Relaxed point defects in Zr4CN3 (R-3m)

Each is one defect in a periodic cell, named by the atoms that it adds and removes. Nearby atoms may have rearranged, and its site needn't be the most stable one. Unless it was free, the lattice is the bulk crystal's, which may come from another functional.

In in place of one Zr atom (C9InN27Zr35), relaxed in r2SCAN:
72
Lattice="9.8 0 0 -4.9 -8.4871 0 13.0667 7.5441 -10.6716" pbc="T T T"
C 8.169 -0.942 -10.661
C 11.432 -0.942 -10.667
C 9.8 1.885 -10.667
C 16.333 1.886 -10.669
C 14.7 4.714 -10.669
Zr 11.444 0.949 -9.358
Zr 14.689 0.947 -9.359
Zr 17.966 0.951 -9.36
Zr 13.065 3.761 -9.359
Zr 14.707 6.596 -9.36
Zr 21.225 6.596 -9.351
Zr 16.339 3.775 -9.339
Zr 19.596 3.776 -9.344
Zr 17.968 6.596 -9.344
N 8.167 -2.851 -7.951
N 4.903 -2.827 -7.955
N 11.429 -2.824 -7.96
N 6.514 0.011 -7.951
N 9.82 0.012 -7.951
N 13.064 0.009 -7.965
N 8.169 2.822 -7.96
N 11.44 2.822 -7.965
N 14.69 2.823 -7.972
In 8.167 -0.943 -6.701
Zr 3.266 -3.773 -6.646
Zr 11.46 -0.946 -6.634
Zr 14.674 -0.942 -6.642
Zr 9.811 1.911 -6.634
Zr 13.071 1.888 -6.63
Zr 16.319 1.913 -6.637
Zr 11.421 4.692 -6.642
Zr 14.716 4.689 -6.637
N 1.644 -4.709 -5.322
N 4.896 -4.708 -5.325
N 8.161 -4.698 -5.337
N 3.271 -1.893 -5.325
N 6.538 -1.883 -5.325
N 9.792 -1.88 -5.327
N 4.912 0.929 -5.337
N 8.167 0.933 -5.327
N 11.423 0.937 -5.344
Zr 3.266 -5.627 -4.019
Zr 1.66 -2.845 -4.019
Zr 4.87 -2.846 -4.018
Zr 8.172 -2.842 -4.009
Zr 6.525 0.011 -4.009
Zr 9.813 0.008 -4.013
Zr 13.063 0.016 -4.034
Zr 11.445 2.818 -4.034
Zr 14.687 2.821 -4.044
N 3.268 -3.771 -2.695
N 6.533 -3.763 -2.724
N 9.801 -3.764 -2.724
N 11.429 -0.951 -2.719
N 4.908 -0.948 -2.724
N 8.164 -0.945 -2.724
N 6.541 1.883 -2.724
N 9.791 1.886 -2.719
N 13.07 1.888 -2.703
Zr -3.266 -7.544 -1.33
Zr -0.005 -7.546 -1.33
Zr -1.638 -4.719 -1.33
Zr 1.632 -4.716 -1.332
Zr 4.904 -4.713 -1.327
Zr 3.27 -1.884 -1.327
Zr 6.537 -1.884 -1.32
Zr 9.792 -1.877 -1.323
Zr 8.17 0.932 -1.323
C 1.632 -8.484 0.001
C 0.001 -5.658 -0.004
C -1.631 -2.832 0.001
C 4.896 -2.831 -0.005

In in place of one C atom (C8InN27Zr36), relaxed in r2SCAN:
72
Lattice="9.8 0 0 -4.9 -8.4871 0 13.0667 7.5441 -10.6716" pbc="T T T"
C 9.807 1.9 -10.67
C 13.067 1.886 -10.663
C 16.349 7.543 -10.67
Zr 11.423 0.937 -9.353
Zr 16.324 3.767 -9.352
Zr 19.611 3.767 -9.357
Zr 17.968 6.613 -9.357
Zr 14.708 0.936 -9.349
Zr 13.065 3.782 -9.349
Zr 6.364 -1.984 -9.179
Zr 9.974 -1.984 -9.178
Zr 8.169 1.143 -9.178
N 13.064 0.008 -7.953
N 11.439 2.823 -7.953
N 14.696 2.826 -7.962
N 4.851 -2.857 -7.913
N 8.168 -2.858 -7.918
N 11.481 -2.853 -7.911
N 6.509 0.016 -7.918
N 9.827 0.016 -7.911
N 8.17 2.883 -7.911
Zr 8.163 -0.945 -6.667
Zr 13.071 1.888 -6.653
Zr 3.266 -3.772 -6.629
Zr 6.541 -3.783 -6.618
Zr 9.79 -3.791 -6.623
Zr 4.894 -0.931 -6.618
Zr 11.446 -0.927 -6.617
Zr 6.512 1.887 -6.623
Zr 9.82 1.889 -6.617
N 4.904 -4.706 -5.327
N 3.276 -1.887 -5.327
N 6.533 -1.886 -5.337
N 9.795 -1.878 -5.336
N 8.172 0.935 -5.336
N 11.434 0.943 -5.335
N 14.69 0.944 -5.345
N 6.533 3.772 -5.336
N 13.063 3.763 -5.345
Zr 8.147 -2.832 -4.055
Zr 6.52 -0.016 -4.055
Zr 13.072 -0.012 -4.054
Zr 11.425 2.84 -4.054
Zr 4.896 -2.831 -4.019
Zr 11.454 -2.83 -4.048
Zr 9.804 0.002 -4.005
Zr 8.176 2.848 -4.048
Zr 14.7 2.829 -4.043
N 9.797 -3.826 -2.761
N 8.139 -0.959 -2.761
N 11.458 -0.959 -2.754
N 6.485 1.91 -2.761
N 9.799 1.915 -2.754
N 13.115 1.914 -2.759
N 3.271 -3.769 -2.71
N 6.528 -3.766 -2.719
N 4.903 -0.951 -2.719
Zr 9.798 -2.086 -1.494
Zr 7.993 1.041 -1.494
Zr 11.602 1.041 -1.492
Zr -0.001 -7.556 -1.315
Zr -1.644 -4.71 -1.315
Zr 1.642 -4.71 -1.32
Zr 4.902 -4.725 -1.323
Zr 3.259 -1.879 -1.323
Zr 6.544 -1.88 -1.319
C 3.258 -5.642 0
C -1.64 -2.843 -0.002
C 1.642 -2.845 0
C 4.9 -2.829 -0.009
In 0 0 0
C 6.518 0.001 -0.002

In in place of one N atom (C9InN26Zr36), relaxed in r2SCAN:
72
Lattice="9.8 0 0 -4.9 -8.4871 0 13.0667 7.5441 -10.6716" pbc="T T T"
C 11.431 -0.937 -10.669
C 9.804 1.881 -10.669
C 8.188 -0.931 -10.633
C 14.684 -0.933 -10.635
C 16.337 1.938 -10.611
C 11.434 4.696 -10.635
C 14.747 4.692 -10.611
C 17.922 4.689 -10.612
Zr 11.435 0.944 -9.364
Zr 21.233 6.601 -9.368
Zr 9.808 -1.874 -9.318
Zr 13.064 -1.876 -9.322
Zr 8.181 0.944 -9.318
Zr 14.687 0.942 -9.327
Zr 9.808 3.765 -9.322
Zr 13.059 3.762 -9.327
Zr 16.333 3.772 -9.304
N 8.161 -2.821 -7.952
N 6.537 -0.009 -7.952
N 9.801 0 -7.955
N 13.058 -0.009 -7.971
N 11.421 2.826 -7.971
N 14.703 2.831 -7.96
N 4.903 -2.827 -7.949
N 11.437 -2.819 -7.936
N 8.177 2.827 -7.936
Zr 11.436 -0.947 -6.667
Zr 14.695 -0.949 -6.673
Zr 6.532 1.898 -6.661
Zr 9.798 1.891 -6.667
Zr 13.069 1.887 -6.681
Zr 11.425 4.713 -6.673
Zr 14.71 4.708 -6.661
Zr 3.26 -3.776 -6.634
Zr 8.168 -0.942 -6.611
N 6.5 -1.905 -5.387
N 9.828 -1.906 -5.389
N 8.164 0.978 -5.389
N 11.5 0.981 -5.409
N 14.63 0.977 -5.408
N 13.061 3.695 -5.408
N 1.647 -4.707 -5.331
N 4.888 -4.704 -5.341
N 3.27 -1.902 -5.341
Zr 8.164 -3.027 -4.165
Zr 6.36 0.097 -4.165
Zr 9.972 0.1 -4.157
Zr 4.923 -2.816 -4.018
Zr 11.409 -2.812 -4.025
Zr 13.066 -0.014 -4.027
Zr 8.17 2.8 -4.025
Zr 11.421 2.836 -4.027
Zr 14.712 2.836 -4.036
N 1.607 -6.55 -2.713
N 4.926 -6.549 -2.702
N 0.031 -3.82 -2.713
N 3.265 -3.773 -2.736
N 6.504 -3.821 -2.711
N 1.691 -0.947 -2.702
N 4.843 -0.944 -2.711
In 8.166 -0.943 -2.683
N 13.069 1.887 -2.726
Zr 1.622 -4.721 -1.315
Zr 4.911 -4.721 -1.319
Zr 8.165 -4.697 -1.322
Zr 3.267 -1.874 -1.319
Zr 4.915 0.933 -1.322
Zr 11.42 0.935 -1.325
Zr 3.269 -7.352 -1.2
Zr 0.168 -1.98 -1.2
Zr 6.368 -1.981 -1.204
C -0.005 -5.661 -0.004
